Relaxed structures from a DFT study of the aqueous equilibrium [Ga(NH3)2(H2O)4]³⁺ ⇌ [Ga(NH3)2(OH)(H2O)3]²⁺ + H⁺

They can include metastable forms and fragments. Learned potentials proposed many of the starting structures.

A dissolved species (1 Ga, 14 H, 2 N and 4 O atoms, charge +3, singlet), relaxed in B3LYP-D4 in a continuum of water:
21
pbc="F F F"
Ga 0.034 -0.026 -0.019
N 1.783 0.713 -0.711
H 2.026 0.347 -1.638
H 1.764 1.735 -0.794
H 2.56 0.479 -0.084
N -0.126 -1.545 -1.343
H -0.986 -2.084 -1.203
H -0.139 -1.206 -2.312
H 0.658 -2.203 -1.269
O -1.749 -0.602 0.822
O -1.043 1.202 -1.239
O 0.975 -1.245 1.315
O 0.115 1.436 1.425
H 0.521 -2.07 1.567
H -2.456 0.069 0.822
H -1.933 0.9 -1.497
H 0.162 2.362 1.125
H -1.711 -0.96 1.727
H -1.146 2.123 -0.938
H 1.277 -0.833 2.144
H -0.585 1.405 2.101

A dissolved species (1 Ga, 14 H, 2 N and 4 O atoms, charge +3, singlet), relaxed in B3LYP-D4 in a continuum of water:
21
pbc="F F F"
Ga 0.008 0.008 0.037
N -0.483 1.722 0.993
H -0.049 1.769 1.921
H -1.494 1.814 1.137
H -0.175 2.551 0.474
N 1.861 -0.142 0.826
H 2.406 0.717 0.689
H 1.831 -0.317 1.837
H 2.395 -0.909 0.404
O -0.811 -1.091 1.544
O 0.74 0.996 -1.591
O 0.313 -1.759 -0.958
O -1.855 0.029 -0.836
H -1.774 -1.231 1.501
H -0.415 -1.958 1.747
H 0.102 1.174 -2.305
H 1.539 0.642 -2.02
H -0.295 -2.488 -0.742
H 0.349 -1.708 -1.93
H -2.159 0.857 -1.249
H -2.036 -0.677 -1.481

A dissolved species (1 Ga, 14 H, 2 N and 4 O atoms, charge +3, singlet), relaxed in B3LYP-D4 in a continuum of water:
21
pbc="F F F"
Ga 0.043 -0.064 0.028
N -1.645 0.291 -1.033
H -1.942 -0.522 -1.582
H -2.43 0.534 -0.418
H -1.527 1.07 -1.69
N -0.066 1.623 1.141
H -0.768 1.546 1.885
H 0.829 1.834 1.595
H -0.318 2.443 0.578
O 1.748 -0.676 0.991
O -0.916 -1.186 1.434
O 1.3 0.849 -1.293
O 0.316 -1.816 -0.995
H -1.139 -2.098 1.176
H 1.606 0.31 -2.044
H 2.54 -0.125 0.859
H 0.226 -1.799 -1.964
H 1.033 1.71 -1.66
H -1.715 -0.814 1.849
H 1.153 -2.277 -0.803
H 1.671 -0.832 1.948

A dissolved species (1 Ga, 14 H, 2 N and 4 O atoms, charge +3, singlet), relaxed in B3LYP-D4 in a continuum of water:
21
pbc="F F F"
Ga 0.013 0.052 -0.016
N -0.568 -0.285 -1.917
H -1.44 0.203 -2.148
H 0.141 0.036 -2.585
H -0.723 -1.283 -2.099
N 0.535 0.288 1.92
H 0.576 -0.607 2.418
H -0.139 0.88 2.416
H 1.455 0.73 2.021
O 1.612 1.115 -0.711
O -0.986 1.831 0.085
O 1.123 -1.672 -0.158
O -1.654 -0.928 0.69
H 2.421 0.613 -0.914
H 1.893 1.902 -0.211
H -0.956 2.418 -0.692
H -1.918 1.787 0.363
H 1.928 -1.758 0.383
H 0.627 -2.503 -0.047
H -1.508 -1.803 1.091
H -2.433 -1.017 0.113

A dissolved species with 12 outer waters (1 Ga, 38 H, 2 N and 16 O atoms, charge +3, singlet), relaxed in B3LYP-D4 in a continuum of water:
57
pbc="F F F"
Ga 0.015 0.447 0.159
N -1.414 0.366 -1.309
H -1.574 -0.589 -1.64
H -2.312 0.698 -0.947
H -1.195 0.933 -2.14
N -0.553 2.339 0.708
H -1.451 2.324 1.209
H 0.133 2.758 1.341
H -0.638 2.966 -0.1
O 1.372 0.533 1.691
O -1.302 -0.452 1.396
O 1.407 1.256 -1.117
O 0.743 -1.373 -0.262
H -0.949 -1.118 2.068
H 1.493 0.723 -1.96
H 2.261 0.841 1.385
H 0.544 -1.773 -1.157
H 1.133 2.172 -1.42
H -1.916 0.182 1.877
H 1.718 -1.5 -0.1
H 1.566 -0.314 2.173
O 3.35 -1.673 0.308
H 3.71 -0.756 0.28
H 3.938 -2.223 -0.232
O 3.702 1.045 0.392
H 3.125 1.334 -0.346
H 4.405 1.707 0.483
O -2.455 -2.683 -2.502
H -2.725 -2.545 -1.558
H -3.016 -2.089 -3.023
O -2.386 1.691 5.166
H -1.799 2.434 5.379
H -1.946 0.916 5.551
O 2.221 -1.803 2.789
H 2.764 -1.959 1.981
H 2.841 -1.735 3.53
O -2.819 1.391 2.49
H -3.775 1.278 2.372
H -2.677 1.507 3.463
O 0.2 -2.379 -2.659
H 0.597 -3.239 -2.861
H -0.788 -2.512 -2.677
O 0.363 3.533 -1.977
H -0.011 3.096 -2.782
H 0.93 4.25 -2.299
O -0.448 -2.231 3.113
H -0.727 -3.116 2.833
H 0.534 -2.224 3.026
O -0.571 1.816 -3.852
H 0.148 1.146 -3.915
H -0.934 1.915 -4.744
O 1.391 -0.061 -3.429
H 2.196 -0.209 -3.947
H 0.988 -0.95 -3.271
O -3.02 -2.346 0.146
H -3.93 -2.087 0.353
H -2.457 -1.658 0.562

A dissolved species (1 Ga, 13 H, 2 N and 4 O atoms, charge +2, singlet), relaxed in B3LYP-D4 in a continuum of water:
20
pbc="F F F"
Ga -0.029 -0.128 0.222
N -0.268 0.862 -1.553
H 0.629 1.171 -1.941
H -0.716 0.272 -2.262
H -0.855 1.696 -1.449
N -2.059 -0.367 0.406
H -2.466 -0.896 -0.372
H -2.557 0.527 0.452
H -2.283 -0.879 1.265
O 0.163 -1.891 -0.899
O 0.296 -1.013 1.831
O 2.068 0.196 -0.121
O -0.078 1.749 1.161
H 0.484 -2.633 -0.359
H 0.722 -1.879 -1.696
H 1.241 -1.06 2.034
H 2.498 0.728 0.571
H 2.584 -0.626 -0.175
H 0.443 2.481 0.787
H 0.179 1.689 2.097

A dissolved species (1 Ga, 11 H, 2 N and 3 O atoms, charge +2, singlet), relaxed in B3LYP-D4 in a continuum of water:
17
pbc="F F F"
Ga -0.132 -0.133 -0.349
N 1.333 1.128 0.125
H 1.165 2.061 -0.269
H 2.243 0.806 -0.223
H 1.421 1.243 1.142
N -0.946 -1.064 1.205
H -1.919 -0.777 1.358
H -0.434 -0.875 2.075
H -0.943 -2.081 1.07
O -0.599 -0.442 -2.08
O -1.556 1.394 -0.078
O 1.215 -1.73 -0.481
H -1.588 2.061 -0.787
H 1.714 -1.785 -1.314
H -1.304 0.148 -2.385
H -1.538 1.892 0.759
H 1.866 -1.847 0.233

A dissolved species (1 Ga, 9 H, 2 N and 2 O atoms, charge +2, singlet), relaxed in B3LYP-D4 in a continuum of water:
14
pbc="F F F"
Ga 0.071 -0.431 0.059
N -0.846 0.243 1.659
H -1.348 1.121 1.477
H -1.535 -0.437 2.004
H -0.185 0.423 2.425
N 1.4 0.882 -0.554
H 2.12 1.052 0.159
H 0.968 1.788 -0.775
H 1.88 0.556 -1.403
O 0.563 -2.151 0.243
O -1.372 -0.294 -1.262
H 1.234 -2.424 -0.402
H -1.6 0.586 -1.616
H -1.35 -0.914 -2.015

A dissolved species (1 Ga, 13 H, 2 N and 4 O atoms, charge +2, singlet), relaxed in B3LYP-D4 in a continuum of water:
20
pbc="F F F"
Ga -0.244 0.08 -0.178
N -0.305 1.591 1.203
H -0.89 2.366 0.875
H -0.703 1.273 2.092
H 0.621 1.978 1.407
N 0.18 -1.52 -1.374
H 0.112 -2.416 -0.882
H 1.118 -1.472 -1.785
H -0.486 -1.551 -2.152
O -1.209 -1.155 1.223
O 1.552 -0.441 0.878
O -1.797 0.487 -1.134
O 1.046 1.214 -1.377
H 0.622 1.98 -1.801
H -2.269 1.259 -0.791
H 1.436 -0.7 1.808
H -0.722 -1.935 1.54
H 1.86 1.549 -0.963
H 2.148 -1.106 0.494
H -2.072 -1.483 0.916

A dissolved species (1 Ga, 13 H, 2 N and 4 O atoms, charge +2, singlet), relaxed in B3LYP-D4 in a continuum of water:
20
pbc="F F F"
Ga -0.231 0.024 -0.23
N -0.314 1.491 1.202
H -0.898 2.268 0.877
H -0.726 1.155 2.079
H 0.603 1.889 1.432
N 0.243 -1.491 -1.508
H 0.021 -2.414 -1.123
H 1.233 -1.502 -1.773
H -0.298 -1.389 -2.372
O -1.178 -1.359 1.031
O 1.558 -0.596 0.78
O -1.784 0.451 -1.178
O 1.046 1.241 -1.366
H 0.641 2.067 -1.682
H -2.304 1.157 -0.77
H 1.727 -1.553 0.827
H -0.825 -1.452 1.932
H 1.895 1.49 -0.962
H 1.727 -0.265 1.679
H -2.135 -1.213 1.126

A dissolved species with 12 outer waters (1 Ga, 37 H, 2 N and 16 O atoms, charge +2, singlet), relaxed in B3LYP-D4 in a continuum of water:
56
pbc="F F F"
Ga -0.182 -0.917 -0.091
N 0.053 0.642 1.247
H -0.075 1.529 0.753
H -0.659 0.605 1.982
H 0.965 0.682 1.707
N -0.344 -2.487 -1.421
H -0.88 -3.267 -1.031
H 0.567 -2.859 -1.7
H -0.824 -2.188 -2.276
O -1.28 -2.034 1.293
O 1.452 -1.866 0.686
O -1.791 -0.098 -0.794
O 1.129 -0.039 -1.389
H 0.715 0.494 -2.125
H -1.668 0.869 -0.849
H 1.375 -2.858 0.683
H -0.946 -1.945 2.225
H 1.811 0.547 -0.957
H 1.734 -1.623 1.623
H -2.207 -1.694 1.328
O -3.521 -0.495 1.132
H -2.997 -0.262 0.304
H -4.427 -0.697 0.858
O -0.546 -1.424 3.832
H -0.789 -2.009 4.566
H -1.203 -0.683 3.843
O -2.017 -0.607 -3.385
H -2.922 -0.492 -3.712
H -2.054 -0.428 -2.399
O 1.276 2.236 -5.514
H 1.415 1.565 -6.201
H 0.83 2.965 -5.973
O 1.271 3.784 -0.136
H 1.086 4.102 0.761
H 0.404 3.451 -0.478
O -0.102 1.341 -3.314
H -0.807 0.703 -3.575
H 0.361 1.639 -4.134
O -1.026 2.688 -1.158
H -1.723 3.329 -1.363
H -0.716 2.34 -2.032
O 3.25 1.2 2.596
H 3.149 1.366 1.628
H 2.896 1.993 3.025
O 2.841 1.601 -0.12
H 3.656 1.795 -0.608
H 2.312 2.447 -0.13
O -2.457 0.48 3.477
H -2.917 0.232 2.64
H -2.351 1.442 3.448
O 2.138 -1.252 3.148
H 1.234 -1.17 3.525
H 2.499 -0.338 3.063
O 1.229 -4.549 0.731
H 1.481 -4.975 -0.103
H 0.303 -4.809 0.867

A dissolved species with 12 outer waters (1 Ga, 35 H, 2 N and 15 O atoms, charge +2, singlet), relaxed in B3LYP-D4 in a continuum of water:
53
pbc="F F F"
Ga 0.182 -0.404 -0.037
N 1.231 1.088 0.761
H 0.912 2.009 0.435
H 2.225 1 0.531
H 1.14 1.054 1.793
N -0.998 -1.592 1.043
H -1.475 -1.075 1.79
H -0.488 -2.365 1.48
H -1.726 -2.005 0.434
O 0.322 -0.728 -1.851
O -1.426 0.917 -0.11
O 1.734 -1.687 0.349
H -2.196 0.608 -0.667
H 2.606 -1.351 -0.011
H -0.337 -0.243 -2.394
H -1.155 1.828 -0.427
H 1.853 -1.804 1.337
O 1.741 -1.872 2.994
H 2.597 -1.881 3.448
H 1.313 -1.015 3.254
O 0.529 2.507 -3.252
H 1.307 1.927 -3.102
H -0.204 1.878 -3.43
O -0.523 -3.245 -2.356
H -0.583 -3.355 -3.317
H -0.138 -2.337 -2.219
O 1.083 1.817 5.904
H 1.161 1.202 6.65
H 1.923 2.302 5.899
O -2.797 -2.644 -1.02
H -2.042 -2.966 -1.58
H -3.439 -3.369 -0.981
O 0.554 0.521 3.512
H -0.404 0.646 3.32
H 0.735 0.983 4.362
O 2.516 0.524 -2.721
H 1.723 -0.02 -2.45
H 2.8 0.164 -3.575
O -0.312 3.205 -0.792
H 0.02 3.052 -1.718
H -0.79 4.048 -0.807
O -3.348 -0.086 -1.647
H -3.277 -1.058 -1.453
H -4.281 0.156 -1.547
O -2.054 0.829 2.64
H -2.687 1.441 3.045
H -1.979 1.097 1.7
O -1.501 0.594 -3.547
H -1.645 0.129 -4.384
H -2.289 0.398 -2.988
O 3.961 -0.667 -0.711
H 4.371 -0.004 -0.135
H 3.555 -0.154 -1.453
